Relaxed structures from a DFT study of Si (Fd-3m); in shear on (111) along [11-2]

They can include metastable forms, forms that only their symmetry keeps from distorting, and reference structures, such as a clean host or a free molecule. Many lattices were held, and may come from another functional.

The crystal (Si), relaxed in r2SCAN with its shear strain held at 1.4% and its other strains free:
{"group": "C2/m", "cell": {"a": 6.633, "b": 3.852, "c": 3.87, "beta": 125.51}, "sites": [["Si", "4i", 0.1247, 0.5, 0.8744]]}

The crystal (Si), relaxed in r2SCAN with its shear strain held at 3.5% and its other strains free:
{"group": "C2/m", "cell": {"a": 6.591, "b": 3.86, "c": 3.907, "beta": 125.93}, "sites": [["Si", "4i", 0.1242, 0.5, 0.8736]]}

The crystal (Si), relaxed in r2SCAN with its shear strain held at 7% and its other strains free:
{"group": "C2/m", "cell": {"a": 6.529, "b": 3.874, "c": 3.968, "beta": 126.74}, "sites": [["Si", "4i", 0.1234, 0.5, 0.8724]]}

The crystal (Si), relaxed in r2SCAN with its shear strain held at 10.5% and its other strains free:
{"group": "C2/m", "cell": {"a": 6.473, "b": 3.887, "c": 4.029, "beta": 127.65}, "sites": [["Si", "4i", 0.1224, 0.5, 0.8713]]}

The crystal (Si), relaxed in r2SCAN with its shear strain held at 14% and its other strains free:
{"group": "C2/m", "cell": {"a": 6.424, "b": 3.901, "c": 4.09, "beta": 128.66}, "sites": [["Si", "4i", 0.1213, 0.5, 0.8701]]}

The crystal (Si), relaxed in r2SCAN with its shear strain held at 17.5% and its other strains free:
{"group": "C2/m", "cell": {"a": 6.379, "b": 3.915, "c": 4.15, "beta": 129.73}, "sites": [["Si", "4i", 0.1199, 0.5, 0.8687]]}

The crystal (Si), relaxed in r2SCAN with its shear strain held at 21% and its other strains free:
{"group": "C2/m", "cell": {"a": 6.339, "b": 3.928, "c": 4.21, "beta": 130.85}, "sites": [["Si", "4i", 0.1184, 0.5, 0.8673]]}

The crystal (Si), relaxed in r2SCAN with its shear strain held at 24.5% and its other strains free:
{"group": "C2/m", "cell": {"a": 6.302, "b": 3.942, "c": 4.267, "beta": 132.02}, "sites": [["Si", "4i", 0.1167, 0.5, 0.8658]]}

The crystal (Si), relaxed in r2SCAN with its shear strain held at 28% and its other strains free:
{"group": "C2/m", "cell": {"a": 6.27, "b": 3.956, "c": 4.324, "beta": 133.22}, "sites": [["Si", "4i", 0.1148, 0.5, 0.8642]]}

The crystal (Si), relaxed in r2SCAN with its shear strain held at 38.5% and its other strains free:
{"group": "C2/m", "cell": {"a": 6.148, "b": 3.99, "c": 4.234, "beta": 133.04}, "sites": [["Si", "4i", 0.2492, 0, 0.3564]]}

The crystal (Si), relaxed in r2SCAN with its shear strain held at 42% and its other strains free:
{"group": "C2/m", "cell": {"a": 6.097, "b": 3.998, "c": 4.124, "beta": 131.74}, "sites": [["Si", "4i", 0.2487, 0, 0.3523]]}

The crystal (Si), relaxed in r2SCAN with its shear strain held at 35% and its other strains free:
{"group": "C2/m", "cell": {"a": 6.203, "b": 3.977, "c": 4.346, "beta": 134.31}, "sites": [["Si", "4i", 0.2497, 0, 0.3596]]}

The crystal (Si), relaxed in r2SCAN with its shear strain held at 45.5% and its other strains free:
{"group": "C2/m", "cell": {"a": 6.05, "b": 4.001, "c": 4.02, "beta": 130.38}, "sites": [["Si", "4i", 0.2479, 0, 0.3473]]}

The crystal (Si), relaxed in r2SCAN with its shear strain held at 31.5% and its other strains free:
{"group": "C2/m", "cell": {"a": 6.241, "b": 3.97, "c": 4.38, "beta": 134.44}, "sites": [["Si", "4i", 0.1127, 0.5, 0.8625]]}

The crystal (Si), relaxed in PBEsol with its shear strain held at 1.4% and its other strains free:
{"group": "C2/m", "cell": {"a": 6.628, "b": 3.849, "c": 3.868, "beta": 125.51}, "sites": [["Si", "4i", 0.1247, 0.5, 0.8744]]}

The crystal (Si), relaxed in PBEsol with its shear strain held at 3.5% and its other strains free:
{"group": "C2/m", "cell": {"a": 6.586, "b": 3.857, "c": 3.903, "beta": 125.94}, "sites": [["Si", "4i", 0.1242, 0.5, 0.8735]]}

The crystal (Si), relaxed in PBEsol with its shear strain held at 7% and its other strains free:
{"group": "C2/m", "cell": {"a": 6.523, "b": 3.872, "c": 3.964, "beta": 126.75}, "sites": [["Si", "4i", 0.1232, 0.5, 0.8722]]}

The crystal (Si), relaxed in PBEsol with its shear strain held at 10.5% and its other strains free:
{"group": "C2/m", "cell": {"a": 6.466, "b": 3.885, "c": 4.024, "beta": 127.68}, "sites": [["Si", "4i", 0.1221, 0.5, 0.8709]]}

The crystal (Si), relaxed in PBEsol with its shear strain held at 14% and its other strains free:
{"group": "C2/m", "cell": {"a": 6.415, "b": 3.898, "c": 4.084, "beta": 128.69}, "sites": [["Si", "4i", 0.1207, 0.5, 0.8694]]}

The crystal (Si), relaxed in PBEsol with its shear strain held at 17.5% and its other strains free:
{"group": "C2/m", "cell": {"a": 6.369, "b": 3.911, "c": 4.143, "beta": 129.77}, "sites": [["Si", "4i", 0.1192, 0.5, 0.8679]]}

The crystal (Si), relaxed in PBEsol with its shear strain held at 21% and its other strains free:
{"group": "C2/m", "cell": {"a": 6.325, "b": 3.925, "c": 4.199, "beta": 130.9}, "sites": [["Si", "4i", 0.1175, 0.5, 0.8663]]}

The crystal (Si), relaxed in PBEsol with its shear strain held at 24.5% and its other strains free:
{"group": "C2/m", "cell": {"a": 6.285, "b": 3.938, "c": 4.255, "beta": 132.07}, "sites": [["Si", "4i", 0.1156, 0.5, 0.8646]]}

The crystal (Si), relaxed in PBEsol with its shear strain held at 31.5% and its other strains free:
{"group": "C2/m", "cell": {"a": 6.218, "b": 3.96, "c": 4.365, "beta": 134.49}, "sites": [["Si", "4i", 0.1107, 0.5, 0.8605]]}

The crystal (Si), relaxed in PBEsol with its shear strain held at 28% and its other strains free:
{"group": "C2/m", "cell": {"a": 6.25, "b": 3.949, "c": 4.311, "beta": 133.27}, "sites": [["Si", "4i", 0.1133, 0.5, 0.8627]]}

The crystal (Si), relaxed in RPBE with its shear strain held at 1.4% and its other strains free:
{"group": "C2/m", "cell": {"a": 6.703, "b": 3.893, "c": 3.912, "beta": 125.51}, "sites": [["Si", "4i", 0.1247, 0.5, 0.8744]]}

The crystal (Si), relaxed in RPBE with its shear strain held at 3.5% and its other strains free:
{"group": "C2/m", "cell": {"a": 6.661, "b": 3.901, "c": 3.948, "beta": 125.93}, "sites": [["Si", "4i", 0.1242, 0.5, 0.8736]]}

The crystal (Si), relaxed in RPBE with its shear strain held at 7% and its other strains free:
{"group": "C2/m", "cell": {"a": 6.598, "b": 3.914, "c": 4.01, "beta": 126.73}, "sites": [["Si", "4i", 0.1234, 0.5, 0.8725]]}

The crystal (Si), relaxed in RPBE with its shear strain held at 10.5% and its other strains free:
{"group": "C2/m", "cell": {"a": 6.541, "b": 3.929, "c": 4.072, "beta": 127.64}, "sites": [["Si", "4i", 0.1224, 0.5, 0.8714]]}

The crystal (Si), relaxed in RPBE with its shear strain held at 14% and its other strains free:
{"group": "C2/m", "cell": {"a": 6.49, "b": 3.942, "c": 4.133, "beta": 128.65}, "sites": [["Si", "4i", 0.1213, 0.5, 0.8701]]}

The crystal (Si), relaxed in RPBE with its shear strain held at 17.5% and its other strains free:
{"group": "C2/m", "cell": {"a": 6.444, "b": 3.956, "c": 4.193, "beta": 129.73}, "sites": [["Si", "4i", 0.1199, 0.5, 0.8687]]}

The crystal (Si), relaxed in RPBE with its shear strain held at 21% and its other strains free:
{"group": "C2/m", "cell": {"a": 6.402, "b": 3.969, "c": 4.251, "beta": 130.85}, "sites": [["Si", "4i", 0.1184, 0.5, 0.8673]]}

The crystal (Si), relaxed in RPBE with its shear strain held at 24.5% and its other strains free:
{"group": "C2/m", "cell": {"a": 6.362, "b": 3.983, "c": 4.308, "beta": 132.03}, "sites": [["Si", "4i", 0.1166, 0.5, 0.8657]]}

The crystal (Si), relaxed in RPBE with its shear strain held at 31.5% and its other strains free:
{"group": "C2/m", "cell": {"a": 6.296, "b": 4.008, "c": 4.42, "beta": 134.47}, "sites": [["Si", "4i", 0.1123, 0.5, 0.8621]]}

The crystal (Si), relaxed in RPBE with its shear strain held at 35% and its other strains free:
{"group": "C2/m", "cell": {"a": 6.252, "b": 4.018, "c": 4.378, "beta": 134.29}, "sites": [["Si", "4i", 0.2497, 0, 0.3591]]}

The crystal (Si), relaxed in RPBE with its shear strain held at 28% and its other strains free:
{"group": "C2/m", "cell": {"a": 6.329, "b": 3.995, "c": 4.365, "beta": 133.23}, "sites": [["Si", "4i", 0.1146, 0.5, 0.864]]}
